Relaxed structures: R-3m Bi(0001) on P-3m1 La2O2S(0001)

3 cells of Bi(0001) on 4 of La2O2S(0001), with [1-100] along [11-20]; the film is strained by +3.2% and +3.2% in the plane and −4.3% along its normal. The learned potential PET-MAD placed the film on the substrate, for up to three pairs of terminations. DFT then relaxed up to 6 Å on each side of the interface, with the rest of the substrate held and the rest of the film rigid, and the same atoms of each slab alone.

The interface (Bi18La24O24S12), relaxed in r2SCAN+rVV10:
78
Lattice="8.0848 0 0 -4.0424 7.0017 0 0 0 44.8" pbc="T T F"
O -0.005 2.33 6.779
O 4.037 2.33 6.779
O -2.026 5.831 6.779
O 2.016 5.831 6.779
La 2.015 1.164 7.348
La 6.057 1.164 7.348
La -0.006 4.665 7.348
La 4.036 4.665 7.348
S 4.037 0.001 9.315
S 8.08 0.001 9.315
S 2.016 3.501 9.315
S 6.059 3.501 9.315
La -0.007 2.331 11.272
La 4.035 2.331 11.272
La -2.028 5.832 11.272
La 2.014 5.832 11.272
O 2.021 1.167 11.904
O 6.064 1.167 11.904
O 0 4.668 11.904
O 4.042 4.668 11.904
O 0 2.334 13.685
O 4.042 2.334 13.685
O -2.021 5.835 13.685
O 2.021 5.835 13.685
La 2.021 1.167 14.319
La 6.064 1.167 14.319
La 0 4.668 14.319
La 4.042 4.668 14.319
S 0 0 16.26
S 4.042 0 16.26
S -2.021 3.501 16.26
S 2.021 3.501 16.26
La 0 2.334 18.201
La 4.042 2.334 18.201
La -2.021 5.835 18.201
La 2.021 5.835 18.201
O 2.021 1.167 18.836
O 6.064 1.167 18.836
O 0 4.668 18.836
O 4.042 4.668 18.836
O 0 2.334 20.616
O 4.042 2.334 20.616
O -2.021 5.835 20.616
O 2.021 5.835 20.616
La 2.021 1.167 21.252
La 6.063 1.167 21.252
La -0.001 4.668 21.252
La 4.041 4.668 21.252
S 0 -0.001 23.193
S 4.043 0.003 23.194
S 2.023 3.496 23.194
S 6.058 3.5 23.194
La -0.004 2.34 25.133
La -2.014 5.831 25.134
La 2.016 5.829 25.132
La 4.043 2.331 25.153
O 2.047 1.132 25.701
O 6.077 1.205 25.698
O -0.002 4.665 25.678
O 4 4.662 25.7
Bi 1.288 2.304 28.574
Bi -2.645 4.585 28.564
Bi 1.295 6.852 28.58
Bi 4.029 2.258 30.063
Bi 4.025 6.921 30.09
Bi -0.019 4.587 30.229
Bi 6.751 2.301 32.463
Bi 2.703 4.646 32.46
Bi -1.333 6.972 32.459
Bi 1.364 2.312 34.002
Bi -2.679 4.646 34.002
Bi 1.363 6.98 34.002
Bi 4.055 2.311 36.493
Bi 0.013 4.645 36.493
Bi -4.03 6.979 36.493
Bi -1.333 2.308 38.026
Bi 2.71 4.642 38.026
Bi -1.333 6.976 38.026

The strained slab of R-3m Bi(0001) alone (Bi18), relaxed in r2SCAN+rVV10:
18
Lattice="8.0848 0 0 -4.0424 7.0017 0 0 0 23.04" pbc="T T F"
Bi 1.315 2.221 6.788
Bi 5.357 4.555 6.789
Bi 1.315 6.89 6.789
Bi 4.015 2.231 8.352
Bi -0.027 4.565 8.352
Bi 4.016 6.898 8.352
Bi 6.724 2.255 10.718
Bi 2.682 4.589 10.718
Bi -1.361 6.923 10.718
Bi 1.339 2.261 12.261
Bi 5.381 4.595 12.261
Bi 1.338 6.929 12.261
Bi 4.03 2.26 14.753
Bi -0.012 4.594 14.753
Bi 4.03 6.928 14.753
Bi 6.727 2.258 16.285
Bi 2.685 4.591 16.285
Bi -1.358 6.925 16.285
